Relaxed structures from a DFT study of Cl substituting for Al at the metastable form of the coincidence interface of RuAl(110) with O-terminated α-quartz SiO2(0001)

They can include metastable forms and reference structures, such as a clean host or a free molecule. Learned potentials proposed many of the starting structures, and made any amorphous part.

A periodic cell (Al63ClRu64), relaxed in r2SCAN:
128
Lattice="11.9321 0 0 0 11.9321 0 0 0 11.9321" pbc="T T T"
Ru 2.887 0.099 0.091
Ru 0.097 2.886 0.088
Cl 1.491 1.495 1.488
Al 4.598 1.491 1.487
Al 7.459 1.492 1.486
Al 10.32 1.491 1.485
Al 4.47 4.469 1.488
Al 7.459 4.475 1.486
Al 10.448 4.468 1.483
Al 1.492 4.596 1.486
Al 1.492 7.458 1.486
Al 4.476 7.457 1.486
Al 7.459 7.458 1.486
Al 10.441 7.458 1.486
Al 1.493 10.32 1.486
Al 4.469 10.447 1.484
Al 7.459 10.44 1.486
Al 10.447 10.447 1.488
Ru 0.097 0.097 2.882
Ru 2.889 2.886 2.883
Ru 5.961 2.993 2.988
Ru 8.94 2.995 2.989
Ru 11.93 2.987 2.981
Ru 2.992 5.961 2.986
Ru 5.964 5.963 2.977
Ru 8.951 5.966 2.976
Ru 11.921 5.977 2.989
Ru 2.997 8.938 2.99
Ru 5.967 8.948 2.977
Ru 8.954 8.953 2.976
Ru 11.925 8.955 2.987
Ru 2.989 11.927 2.982
Ru 5.979 11.92 2.99
Ru 8.956 11.923 2.986
Al 4.47 1.492 4.464
Al 7.46 1.492 4.469
Al 10.447 1.491 4.463
Al 1.494 4.469 4.463
Al 4.461 4.46 4.454
Al 7.456 4.481 4.476
Al 10.442 4.473 4.469
Al 1.492 7.457 4.47
Al 4.482 7.453 4.477
Al 7.46 7.457 4.466
Al 10.435 7.461 4.476
Al 1.491 10.447 4.463
Al 4.475 10.442 4.469
Al 7.463 10.434 4.476
Al 10.457 10.456 4.454
Al 1.493 1.491 4.591
Ru 5.969 0.001 5.961
Ru 8.954 0.002 5.957
Ru 2.993 2.993 5.955
Ru 5.964 2.982 5.956
Ru 8.95 2.982 5.962
Ru 11.92 2.995 5.971
Ru 0.002 5.967 5.962
Ru 2.982 5.962 5.957
Ru 5.967 5.965 5.96
Ru 8.949 5.967 5.963
Ru 2.983 8.949 5.96
Ru 5.969 8.948 5.961
Ru 0.002 8.953 5.957
Ru 8.951 8.951 5.96
Ru 2.996 11.92 5.972
Ru 11.923 11.923 5.955
Al 4.482 4.481 7.448
Al 10.435 10.434 7.45
Al 1.493 1.491 7.452
Al 4.476 1.492 7.452
Al 7.459 1.492 7.452
Al 10.441 1.492 7.453
Al 1.493 4.475 7.452
Al 7.459 4.471 7.452
Al 10.435 4.481 7.455
Al 1.493 7.458 7.452
Al 4.473 7.458 7.451
Al 7.459 7.458 7.452
Al 10.444 7.458 7.453
Al 1.492 10.441 7.452
Al 4.483 10.434 7.455
Al 7.458 10.444 7.452
Ru 5.962 0.002 8.947
Ru 8.948 0.001 8.943
Ru 2.997 2.996 8.933
Ru 5.968 2.982 8.942
Ru 8.954 2.982 8.948
Ru 11.924 2.993 8.949
Ru 0.002 5.962 8.948
Ru 2.983 5.967 8.943
Ru 5.968 5.967 8.941
Ru 8.951 5.965 8.945
Ru 0.002 8.949 8.943
Ru 8.948 8.948 8.942
Ru 2.984 8.953 8.947
Ru 5.966 8.951 8.944
Ru 2.994 11.923 8.949
Ru 11.921 11.92 8.933
Al 1.493 1.492 10.313
Al 4.47 1.491 10.44
Al 7.458 1.491 10.434
Al 10.447 1.493 10.44
Al 1.491 4.469 10.441
Al 4.475 4.474 10.434
Al 7.461 4.481 10.428
Al 1.493 7.458 10.434
Al 4.483 7.461 10.428
Al 7.458 7.458 10.438
Al 10.435 7.455 10.427
Al 1.495 10.447 10.44
Al 7.455 10.434 10.428
Al 10.441 10.441 10.434
Al 10.457 4.459 10.451
Al 4.46 10.456 10.451
Ru 2.989 2.988 11.922
Ru 5.977 2.995 11.915
Ru 8.955 2.993 11.917
Ru 2.996 5.977 11.914
Ru 5.967 5.966 11.927
Ru 8.954 5.963 11.927
Ru 11.924 5.962 11.917
Ru 8.95 8.948 11.927
Ru 11.921 8.939 11.914
Ru 2.993 8.954 11.918
Ru 5.963 8.953 11.928
Ru 5.961 11.923 11.918
Ru 8.939 11.92 11.914
Ru 11.928 11.927 11.921

A periodic cell (Al65ClO72Ru66Si30), relaxed in r2SCAN with the first 38 atoms held:
234
Lattice="0 8.4365 0 -14.9137 0 0 -0.3775 -0.368 24.6038" pbc="T T T"
Si -12.149 1.539 21.187
Si -7.109 1.477 21.15
Si -4.589 5.694 21.161
Si -9.642 5.775 21.164
Si -2.191 1.655 21.312
Si -14.53 5.957 21.252
O -5.841 2.028 22.003
O -3.254 6.054 22.018
O -13.243 0.809 22.143
O -10.845 1.827 22.109
O -10.687 4.999 22.146
O -5.65 5.104 22.238
O -13.221 6.101 22.187
O -8.434 6.204 22.179
O -8.008 0.705 22.294
O -0.905 1.721 22.322
O -3.345 1.263 22.426
O -0.666 5.483 22.448
Al -5.066 1.272 23.49
Al -14.29 1.354 23.508
Al -2.251 5.518 23.451
Ru -9.938 3.483 23.61
Ru -6.444 3.463 23.625
Al -11.145 5.762 23.739
Ru -9.379 7.643 23.668
Ru -12.75 7.711 23.694
Ru -3.587 7.673 23.72
Al -10.987 1.09 23.755
Al -8.199 1.656 23.828
Ru -0.695 3.489 23.822
Al -8.128 5.328 23.751
Al -14.022 5.457 23.793
Ru -6.732 7.784 23.785
Al -2.129 1.328 23.922
Ru -3.637 3.45 23.909
Al -5.231 5.747 23.873
Ru -0.716 7.587 23.914
Ru -12.616 3.34 23.998
Ru -6.245 1.713 1.111
Ru -12.255 1.814 1.059
Ru -3.246 5.904 1.118
Ru -9.25 5.955 1.141
Ru -9.266 1.726 1.186
Ru -0.25 1.699 1.209
Ru -3.34 1.756 1.193
Al -7.77 3.841 1.168
Ru -12.223 5.923 1.181
Ru -6.304 5.962 1.182
Ru -0.348 6.004 1.15
Al -10.748 8.05 1.157
Al -4.758 8.051 1.203
Al -1.748 3.814 1.299
Al -13.823 3.89 1.329
Al -10.644 3.871 1.316
Al -4.85 3.862 1.255
Al -13.662 8.058 1.263
Al -7.787 8.064 1.258
Al -1.861 8.1 1.28
Al -13.708 1.722 3.333
Al -10.779 1.737 3.299
Al -7.75 1.709 3.29
Al -4.813 1.733 3.317
Al -1.807 1.719 3.305
Ru -12.248 3.84 3.343
Ru -9.234 3.821 3.342
Ru -6.306 3.843 3.307
Ru -3.297 3.828 3.326
Al -10.737 5.936 3.298
Al -4.764 5.937 3.265
Al -1.809 5.947 3.307
Al -13.746 5.951 3.307
Al -7.803 5.963 3.295
Ru -12.225 8.05 3.305
Ru -6.27 8.049 3.308
Ru -9.288 8.066 3.302
Ru -3.307 8.053 3.315
Ru -0.307 8.053 3.326
Ru -0.321 3.83 3.381
Ru -12.256 1.711 5.445
Ru -9.277 1.735 5.429
Ru -6.283 1.733 5.432
Ru -3.299 1.717 5.425
Ru -0.324 1.718 5.433
Al -10.793 3.823 5.441
Al -7.766 3.828 5.443
Al -4.781 3.826 5.404
Ru -12.252 5.935 5.417
Ru -9.28 5.92 5.426
Ru -6.276 5.932 5.373
Ru -3.291 5.936 5.41
Ru -0.335 5.928 5.426
Al -13.741 8.04 5.428
Al -10.77 8.045 5.417
Al -7.797 8.05 5.391
Al -1.811 8.043 5.421
Al -4.775 8.051 5.395
Al -13.725 3.822 5.477
Al -1.827 3.821 5.473
Al -7.74 5.948 7.444
Al -4.785 5.934 7.446
Al -10.799 1.717 7.541
Al -7.767 1.702 7.513
Al -1.823 1.717 7.546
Al -13.778 5.923 7.481
Al -10.778 5.921 7.52
Ru -9.321 8.032 7.514
Ru -6.25 8.05 7.454
Ru -3.3 8.046 7.511
Ru -0.341 8.04 7.525
Al -13.756 1.71 7.556
Al -4.796 1.715 7.566
Ru -12.252 3.831 7.629
Ru -9.251 3.812 7.566
Ru -6.281 3.815 7.56
Ru -3.342 3.806 7.55
Ru -0.321 3.8 7.563
Al -1.824 5.911 7.576
Ru -12.268 8.024 7.555
Al -7.764 8.052 9.343
Al -13.777 8.045 9.545
Ru -7.796 3.948 9.623
Al -1.826 3.903 9.565
Al -1.84 7.889 9.565
Al -4.778 8.097 9.571
Ru -9.318 1.666 9.664
Ru -3.256 1.712 9.746
Al -13.82 3.734 9.704
Al -10.613 3.797 9.673
Al -4.872 3.766 9.675
Ru -12.359 5.875 9.732
Ru -3.443 5.915 9.664
Ru -9.217 5.977 9.682
Ru -6.205 5.975 9.654
Al -10.917 8.023 9.666
Ru -12.301 1.708 9.821
Ru -6.33 1.686 9.776
Ru -0.422 1.655 9.78
Ru -0.246 5.908 9.781
Ru -10.719 5.857 11.549
Ru -6.862 8.139 11.549
Al -7.828 2.483 11.648
Ru -9.166 8.033 11.551
Cl -1.872 1.487 11.663
Ru -12.04 3.766 11.693
Al -1.885 5.74 11.742
Al -4.794 1.64 11.806
Ru -10.74 1.775 11.797
Al -13.835 1.241 11.907
Al -6.633 5.489 11.974
Al -13.425 6.393 12.17
O -2.363 4.375 12.688
O -14.295 8.041 12.739
O -4.972 0.156 12.776
O -7.249 4.074 12.81
O -1.766 6.98 12.942
O -8.992 2.476 13.042
O -4.505 2.85 12.982
O -13.449 4.754 12.98
O -10.231 0.296 13.109
O -11.919 6.761 13.134
O -14.279 2.281 13.231
O -6.585 6.684 13.278
Si -3.4 3.739 13.722
Si -0.69 7.77 13.786
Si -13.762 3.548 14.045
Si -8.326 3.614 13.972
Si -5.775 7.903 14.006
Si -11.153 7.818 14.081
O -1.401 0.569 14.528
O -9.355 4.744 14.479
O -4.245 4.896 14.508
O -6.823 0.525 14.649
O -12.203 0.363 14.81
O -2.61 2.89 14.867
O -12.481 3.025 14.949
O -14.901 6.885 14.942
O -14.771 4.25 15.094
O -7.52 3.027 15.234
O -10.177 7.115 15.165
O -4.85 7.343 15.191
Si -1.985 1.619 15.603
Si -9.537 5.756 15.748
Si -4.412 5.886 15.749
Si -6.999 1.614 15.829
Si -12.131 1.669 15.768
Si -14.53 5.644 15.872
O -10.624 1.792 16.338
O -12.982 5.825 16.304
O -8.082 5.982 16.402
O -3.011 6.088 16.518
O -3.102 0.971 16.598
O -5.592 1.859 16.563
O -0.756 2.055 16.555
O -5.543 5.326 16.771
O -8.111 1.086 16.869
O -10.527 5.166 16.888
O -13.163 1.381 16.98
O -0.501 5.603 17.21
Si -4.416 1.252 17.486
Si -9.57 1.371 17.49
Si -11.984 5.484 17.523
Si -6.975 5.513 17.492
Si -14.626 1.524 17.643
Si -2.025 5.663 17.707
O -4.892 -0.134 18.168
O -9.998 -0.001 18.222
O -7.402 4.123 18.212
O -15.131 0.114 18.263
O -12.51 4.191 18.337
O -2.435 4.214 18.266
O -9.519 2.588 18.55
O -11.947 6.734 18.551
O -6.89 6.664 18.622
O -4.153 2.306 18.691
O -14.553 2.589 18.854
O -2.074 6.751 18.903
Si -8.483 3.574 19.292
Si -5.904 7.741 19.295
Si -11.023 7.823 19.303
Si -3.399 3.55 19.363
Si -13.521 3.655 19.476
Si -1.096 7.904 19.452
O -6.776 0.507 19.914
O -11.91 0.592 19.901
O -4.422 4.647 19.939
O -9.255 4.839 19.916
O -14.399 4.856 20.1
O -2.045 0.561 20.159
O -7.814 2.777 20.515
O -10.245 7.132 20.532
O -5.089 7.082 20.511
O -2.507 3.069 20.634
O -15.021 7.332 20.594
O -12.699 2.967 20.673

A periodic cell (Al66O72Ru66Si30), relaxed in r2SCAN with the first 38 atoms held:
234
Lattice="0 8.4365 0 -14.9137 0 0 -0.3775 -0.368 24.6038" pbc="T T T"
Si -12.149 1.539 21.187
Si -7.109 1.477 21.15
Si -4.589 5.694 21.161
Si -9.642 5.775 21.164
Si -2.191 1.655 21.312
Si -14.53 5.957 21.252
O -5.841 2.028 22.003
O -3.254 6.054 22.018
O -13.243 0.809 22.143
O -10.845 1.827 22.109
O -10.687 4.999 22.146
O -5.65 5.104 22.238
O -13.221 6.101 22.187
O -8.434 6.204 22.179
O -8.008 0.705 22.294
O -0.905 1.721 22.322
O -3.345 1.263 22.426
O -0.666 5.483 22.448
Al -5.066 1.272 23.49
Al -14.29 1.354 23.508
Al -2.251 5.518 23.451
Ru -9.938 3.483 23.61
Ru -6.444 3.463 23.625
Al -11.145 5.762 23.739
Ru -9.379 7.643 23.668
Ru -12.75 7.711 23.694
Ru -3.587 7.673 23.72
Al -10.987 1.09 23.755
Al -8.199 1.656 23.828
Ru -0.695 3.489 23.822
Al -8.128 5.328 23.751
Al -14.022 5.457 23.793
Ru -6.732 7.784 23.785
Al -2.129 1.328 23.922
Ru -3.637 3.45 23.909
Al -5.231 5.747 23.873
Ru -0.716 7.587 23.914
Ru -12.616 3.34 23.998
Ru -6.242 1.721 1.111
Ru -12.252 1.821 1.06
Ru -3.242 5.913 1.119
Ru -9.247 5.964 1.142
Ru -9.264 1.733 1.187
Ru -0.248 1.707 1.21
Ru -3.338 1.765 1.194
Al -7.768 3.847 1.167
Ru -12.221 5.932 1.183
Ru -6.302 5.97 1.183
Ru -0.344 6.013 1.15
Al -10.746 8.056 1.16
Al -4.755 8.059 1.205
Al -1.744 3.823 1.3
Al -13.82 3.899 1.33
Al -10.64 3.881 1.316
Al -4.847 3.871 1.257
Al -13.659 8.067 1.265
Al -7.784 8.073 1.261
Al -1.858 8.11 1.285
Al -13.702 1.739 3.335
Al -7.744 1.722 3.289
Al -4.807 1.75 3.32
Al -1.801 1.735 3.312
Al -10.773 1.751 3.301
Ru -9.227 3.836 3.345
Ru -3.292 3.842 3.324
Ru -12.238 3.856 3.343
Ru -6.305 3.86 3.307
Al -13.741 5.965 3.31
Al -10.731 5.952 3.302
Al -7.798 5.98 3.299
Al -4.755 5.953 3.267
Al -1.803 5.963 3.304
Ru -12.223 8.066 3.311
Ru -9.282 8.081 3.306
Ru -6.262 8.063 3.313
Ru -3.302 8.071 3.32
Ru -0.299 8.071 3.332
Ru -0.313 3.845 3.38
Ru -12.245 1.731 5.449
Ru -3.294 1.746 5.435
Ru -0.314 1.746 5.441
Ru -9.269 1.757 5.431
Ru -6.277 1.755 5.433
Al -10.784 3.847 5.447
Al -4.781 3.854 5.393
Ru -9.271 5.942 5.432
Ru -12.243 5.96 5.423
Ru -6.269 5.96 5.376
Ru -3.275 5.963 5.407
Ru -0.33 5.954 5.424
Al -13.739 8.064 5.445
Al -10.762 8.067 5.421
Al -7.788 8.072 5.396
Al -4.761 8.077 5.408
Al -1.801 8.077 5.43
Al -13.704 3.849 5.465
Al -1.82 3.844 5.467
Al -7.757 3.853 5.45
Al -4.772 5.978 7.439
Al -10.787 1.746 7.55
Al -7.753 1.735 7.515
Ru -0.291 3.849 7.536
Ru -3.349 3.857 7.531
Al -10.765 5.947 7.528
Al -13.766 5.965 7.49
Al -7.728 5.974 7.457
Ru -9.311 8.06 7.516
Ru -6.238 8.084 7.462
Ru -3.273 8.079 7.537
Al -13.744 1.735 7.557
Al -4.791 1.746 7.565
Al -1.814 1.755 7.556
Ru -9.24 3.841 7.575
Ru -12.244 3.858 7.637
Ru -6.265 3.851 7.565
Al -1.811 5.962 7.594
Ru -12.256 8.053 7.566
Ru -0.346 8.069 7.553
Al -7.764 8.069 9.342
Al -1.809 3.937 9.448
Ru -7.769 3.953 9.643
Ru -6.168 6.015 9.624
Al -13.759 8.076 9.56
Al -4.756 8.126 9.588
Ru -9.293 1.697 9.667
Al -13.812 3.786 9.722
Al -10.6 3.819 9.687
Al -4.869 3.818 9.709
Ru -12.334 5.904 9.733
Ru -3.417 5.95 9.691
Ru -9.199 5.986 9.7
Al -1.834 8.021 9.669
Al -10.891 8.055 9.669
Ru -12.282 1.741 9.836
Ru -6.321 1.711 9.79
Ru -0.358 1.718 9.785
Ru -3.306 1.779 9.757
Ru -0.235 5.954 9.809
Ru -6.864 8.221 11.534
Al -1.847 2.436 11.586
Ru -10.727 5.849 11.558
Ru -9.17 8.023 11.562
Al -7.83 2.491 11.678
Ru -12.04 3.753 11.712
Al -1.86 5.597 11.715
Al -4.681 1.607 11.828
Ru -10.725 1.769 11.772
Al -14.115 1.245 11.935
Al -7.031 5.608 11.889
Al -13.518 6.348 12.126
O -2.226 3.938 12.642
O -4.981 0.11 12.758
O -7.311 4.12 12.804
O -14.453 7.997 12.77
O -13.487 4.702 12.976
O -10.291 0.282 13.087
O -8.955 2.412 13.101
O -4.505 2.735 13.147
O -1.766 6.618 13.115
O -12.022 6.769 13.098
O -14.495 2.285 13.316
O -6.685 6.708 13.261
Si -3.391 3.636 13.824
Si -0.8 7.661 13.826
Si -8.325 3.596 13.993
Si -11.216 7.795 14.045
Si -5.818 7.883 13.98
Si -13.85 3.544 14.077
O -1.656 0.513 14.343
O -4.066 4.956 14.443
O -9.393 4.686 14.509
O -6.817 0.531 14.655
O -12.239 0.348 14.808
O -2.595 2.876 15.006
O -12.585 2.985 14.972
O -14.83 4.341 15.092
O -14.987 7.017 15.119
O -10.228 7.075 15.112
O -7.458 3.052 15.237
O -4.864 7.323 15.151
Si -1.988 1.51 15.591
Si -9.565 5.744 15.735
Si -4.39 5.891 15.719
Si -12.134 1.643 15.773
Si -6.97 1.625 15.828
Si -14.56 5.699 15.926
O -10.607 1.799 16.288
O -13.001 5.851 16.314
O -0.629 1.838 16.388
O -8.103 5.988 16.377
O -5.546 1.843 16.549
O -3.026 6.107 16.551
O -3.055 0.916 16.66
O -5.558 5.28 16.67
O -8.093 1.117 16.869
O -10.544 5.177 16.895
O -13.08 1.332 17.051
O -0.508 5.588 17.274
Si -6.974 5.499 17.438
Si -4.4 1.232 17.503
Si -9.568 1.387 17.465
Si -11.997 5.497 17.53
Si -14.582 1.464 17.621
Si -2.042 5.661 17.739
O -4.889 -0.147 18.174
O -10.006 0.014 18.193
O -7.406 4.121 18.18
O -15.115 0.091 18.288
O -12.531 4.202 18.33
O -2.458 4.201 18.26
O -9.531 2.603 18.527
O -6.859 6.644 18.572
O -11.952 6.744 18.558
O -4.155 2.29 18.705
O -14.596 2.615 18.759
O -2.092 6.747 18.934
Si -8.481 3.576 19.273
Si -5.912 7.728 19.291
Si -11.011 7.831 19.294
Si -3.408 3.542 19.372
Si -13.558 3.648 19.446
Si -1.101 7.898 19.469
O -6.788 0.486 19.919
O -11.896 0.59 19.907
O -4.429 4.644 19.939
O -9.243 4.836 19.918
O -14.419 4.848 20.1
O -2.047 0.569 20.152
O -7.803 2.768 20.484
O -10.224 7.133 20.511
O -5.098 7.074 20.508
O -12.744 2.937 20.636
O -2.505 3.072 20.637
O -15.025 7.336 20.61

A periodic cell (Al65ClO72Ru66Si30), relaxed in r2SCAN with the first 38 atoms held:
234
Lattice="0 8.4365 0 -14.9137 0 0 -0.3775 -0.368 24.6038" pbc="T T T"
Si -12.149 1.539 21.187
Si -7.109 1.477 21.15
Si -4.589 5.694 21.161
Si -9.642 5.775 21.164
Si -2.191 1.655 21.312
Si -14.53 5.957 21.252
O -5.841 2.028 22.003
O -3.254 6.054 22.018
O -13.243 0.809 22.143
O -10.845 1.827 22.109
O -10.687 4.999 22.146
O -5.65 5.104 22.238
O -13.221 6.101 22.187
O -8.434 6.204 22.179
O -8.008 0.705 22.294
O -0.905 1.721 22.322
O -3.345 1.263 22.426
O -0.666 5.483 22.448
Al -5.066 1.272 23.49
Al -14.29 1.354 23.508
Al -2.251 5.518 23.451
Ru -9.938 3.483 23.61
Ru -6.444 3.463 23.625
Al -11.145 5.762 23.739
Ru -9.379 7.643 23.668
Ru -12.75 7.711 23.694
Ru -3.587 7.673 23.72
Al -10.987 1.09 23.755
Al -8.199 1.656 23.828
Ru -0.695 3.489 23.822
Al -8.128 5.328 23.751
Al -14.022 5.457 23.793
Ru -6.732 7.784 23.785
Al -2.129 1.328 23.922
Ru -3.637 3.45 23.909
Al -5.231 5.747 23.873
Ru -0.716 7.587 23.914
Ru -12.616 3.34 23.998
Ru -6.246 1.719 1.108
Ru -12.256 1.821 1.058
Ru -3.246 5.912 1.115
Ru -9.251 5.963 1.139
Ru -0.348 6.012 1.148
Ru -9.269 1.734 1.185
Ru -0.251 1.708 1.208
Ru -3.34 1.763 1.19
Al -7.772 3.847 1.163
Ru -12.225 5.933 1.181
Ru -6.306 5.97 1.179
Al -10.75 8.056 1.157
Al -4.759 8.059 1.201
Al -1.748 3.822 1.297
Al -13.824 3.898 1.329
Al -10.647 3.881 1.314
Al -4.85 3.87 1.253
Al -13.663 8.067 1.264
Al -7.791 8.072 1.258
Al -1.861 8.109 1.281
Al -13.71 1.739 3.333
Al -7.75 1.723 3.284
Al -4.814 1.75 3.311
Al -1.808 1.734 3.304
Al -10.786 1.754 3.298
Ru -9.236 3.836 3.337
Ru -3.298 3.844 3.322
Ru -12.25 3.856 3.342
Ru -6.31 3.86 3.3
Al -13.748 5.967 3.304
Al -10.739 5.952 3.296
Al -7.81 5.981 3.291
Al -4.762 5.952 3.259
Al -1.811 5.964 3.299
Ru -12.229 8.067 3.308
Ru -9.294 8.083 3.304
Ru -6.271 8.063 3.304
Ru -3.308 8.071 3.313
Ru -0.307 8.071 3.329
Ru -0.323 3.847 3.379
Ru -3.303 1.739 5.421
Ru -0.327 1.74 5.433
Ru -9.282 1.758 5.417
Ru -6.284 1.755 5.421
Al -10.794 3.849 5.436
Al -4.788 3.85 5.39
Al -7.769 3.853 5.435
Ru -9.285 5.947 5.423
Ru -12.256 5.96 5.414
Ru -6.28 5.956 5.359
Ru -3.29 5.96 5.4
Ru -0.342 5.954 5.417
Al -13.744 8.064 5.438
Al -10.781 8.072 5.428
Al -7.799 8.074 5.385
Al -4.776 8.074 5.393
Al -1.812 8.071 5.43
Ru -12.262 1.737 5.451
Al -1.831 3.844 5.465
Al -13.727 3.85 5.473
Al -7.734 5.977 7.431
Al -4.791 5.963 7.418
Ru -6.253 8.078 7.448
Al -10.8 1.747 7.529
Al -7.761 1.734 7.485
Al -1.823 1.749 7.532
Ru -3.36 3.837 7.533
Al -13.786 5.955 7.472
Al -10.787 5.961 7.518
Ru -9.32 8.065 7.513
Ru -3.302 8.065 7.518
Al -13.786 1.742 7.55
Al -4.797 1.742 7.562
Ru -6.284 3.846 7.553
Ru -12.246 3.875 7.624
Ru -9.252 3.85 7.559
Ru -0.326 3.853 7.553
Al -1.836 5.938 7.575
Ru -0.343 8.048 7.554
Ru -12.287 8.053 7.582
Al -7.761 8.091 9.341
Al -1.864 3.957 9.51
Al -1.84 7.886 9.546
Ru -9.285 1.727 9.63
Ru -7.793 3.986 9.621
Ru -9.196 6.015 9.649
Ru -6.177 6.013 9.64
Al -4.786 8.146 9.561
Al -13.796 8.157 9.629
Ru -3.279 1.77 9.722
Ru -0.459 1.805 9.734
Al -13.818 3.763 9.675
Al -4.878 3.786 9.669
Al -10.603 3.86 9.675
Ru -12.436 5.935 9.748
Ru -3.482 5.944 9.696
Al -10.914 8.079 9.66
Ru -6.343 1.717 9.768
Ru -12.256 1.789 9.755
Ru -0.242 5.935 9.841
Ru -10.773 5.89 11.464
Ru -9.179 8.032 11.533
Cl -1.922 0.954 11.604
Al -7.837 2.495 11.643
Ru -6.87 8.146 11.555
Ru -10.696 1.81 11.692
Ru -12.106 3.693 11.661
Al -1.961 5.749 11.738
Al -4.833 1.669 11.772
Al -0.732 2.986 11.934
Al -6.68 5.515 11.945
Al -13.462 6.333 12.303
O -2.081 4.057 12.623
O -4.974 0.191 12.758
O -7.241 4.09 12.799
O -4.394 2.846 12.946
O -10.319 0.322 13.038
O -14.502 7.564 12.967
O -8.921 2.419 13.09
O -13.39 4.659 13.05
O -11.882 6.687 13.136
O -1.996 6.639 13.222
O -14.743 2.499 13.321
O -6.544 6.682 13.268
Si -3.283 3.651 13.739
Si -0.873 7.529 13.945
Si -8.275 3.588 13.985
Si -11.138 7.788 14.045
Si -5.722 7.892 13.995
Si -13.876 3.547 14.155
O -1.62 0.457 14.44
O -4.032 4.911 14.425
O -9.333 4.684 14.503
O -6.767 0.485 14.686
O -12.197 0.244 14.862
O -2.564 2.836 14.923
O -12.638 2.854 14.953
O -10.081 7.113 15.079
O -4.744 7.317 15.134
O -7.412 3.027 15.223
O -14.785 4.375 15.192
O -0.305 6.974 15.367
Si -1.958 1.509 15.6
Si -9.505 5.753 15.721
Si -4.309 5.864 15.699
Si -12.146 1.557 15.794
Si -6.95 1.602 15.837
Si -14.572 5.705 16.067
O -10.624 1.785 16.305
O -0.621 1.898 16.419
O -12.998 5.917 16.36
O -8.049 5.962 16.381
O -2.944 6.042 16.539
O -5.54 1.835 16.572
O -3.034 0.979 16.702
O -5.5 5.295 16.662
O -8.097 1.109 16.853
O -10.531 5.21 16.856
O -13.089 1.266 17.075
Si -6.915 5.491 17.44
O -0.451 5.481 17.449
Si -4.39 1.236 17.53
Si -9.561 1.393 17.465
Si -11.968 5.512 17.536
Si -14.589 1.455 17.637
Si -2.019 5.614 17.782
O -4.866 -0.158 18.18
O -9.981 0.03 18.221
O -7.354 4.12 18.196
O -15.153 0.085 18.287
O -12.51 4.205 18.322
O -2.488 4.162 18.276
O -9.505 2.631 18.502
O -6.828 6.639 18.574
O -11.908 6.733 18.589
O -4.201 2.273 18.761
O -14.563 2.596 18.786
O -2.121 6.729 18.951
Si -8.456 3.589 19.269
Si -5.896 7.73 19.297
Si -10.989 7.84 19.312
Si -3.436 3.527 19.396
Si -13.534 3.651 19.445
Si -1.125 7.886 19.47
O -6.781 0.489 19.917
O -11.895 0.589 19.91
O -4.447 4.645 19.942
O -9.229 4.848 19.911
O -14.399 4.84 20.113
O -2.061 0.566 20.156
O -7.81 2.768 20.489
O -10.209 7.15 20.537
O -5.094 7.083 20.525
O -12.716 2.947 20.638
O -15.038 7.33 20.607
O -2.52 3.077 20.66
